Relaxed structures: Nb4MoSi3

In Nb4MoSi3, every Nb atom was replaced by V, Hf or Ta. Each began in the structure of Nb4MoSi3, and the atoms and the lattice relaxed within its symmetry.

Nb4MoSi3 (I4/mcm), relaxed in PBEsol (Quantum ESPRESSO):
{"group": "I4/mcm", "cell": {"a": 9.904, "c": 5.005}, "sites": [["Mo", "4b", 0, 0.5, 0.25], ["Nb", "16k", 0.0785, 0.2205, 0], ["Si", "4a", 0, 0, 0.25], ["Si", "8h", 0.1614, 0.3386, 0.5]]}

V4MoSi3 (I4/mcm), relaxed in PBEsol (Quantum ESPRESSO):
{"group": "I4/mcm", "cell": {"a": 9.336, "c": 4.793}, "sites": [["Mo", "4b", 0, 0.5, 0.25], ["Si", "4a", 0, 0, 0.25], ["Si", "8h", 0.1718, 0.3282, 0.5], ["V", "16k", 0.0724, 0.2247, 0]]}

Hf4MoSi3 (I4/mcm), relaxed in PBEsol (Quantum ESPRESSO):
{"group": "I4/mcm", "cell": {"a": 10.258, "c": 5.151}, "sites": [["Hf", "16k", 0.0799, 0.2185, 0], ["Mo", "4b", 0, 0.5, 0.25], ["Si", "4a", 0, 0, 0.25], ["Si", "8h", 0.1549, 0.3451, 0.5]]}

Ta4MoSi3 (I4/mcm), relaxed in PBEsol (Quantum ESPRESSO):
{"group": "I4/mcm", "cell": {"a": 9.873, "c": 5.004}, "sites": [["Mo", "4b", 0, 0.5, 0.25], ["Si", "4a", 0, 0, 0.25], ["Si", "8h", 0.163, 0.337, 0.5], ["Ta", "16k", 0.0771, 0.2204, 0]]}

V4MoSi3 (I4/mcm), held on the lattice of Nb4MoSi3, relaxed in r2SCAN (VASP):
{"group": "I4/mcm", "cell": {"a": 9.961, "c": 5.031}, "sites": [["Mo", "4b", 0, 0.5, 0.25], ["Si", "4a", 0, 0, 0.25], ["Si", "8h", 0.1689, 0.3311, 0.5], ["V", "16k", 0.0716, 0.2236, 0]]}

V4MoSi3 (I4/mcm), held on the lattice of Nb4MoSi3, relaxed in PBEsol (Quantum ESPRESSO):
{"group": "I4/mcm", "cell": {"a": 9.904, "c": 5.005}, "sites": [["Mo", "4b", 0, 0.5, 0.25], ["Si", "4a", 0, 0, 0.25], ["Si", "8h", 0.1692, 0.3308, 0.5], ["V", "16k", 0.072, 0.2246, 0]]}
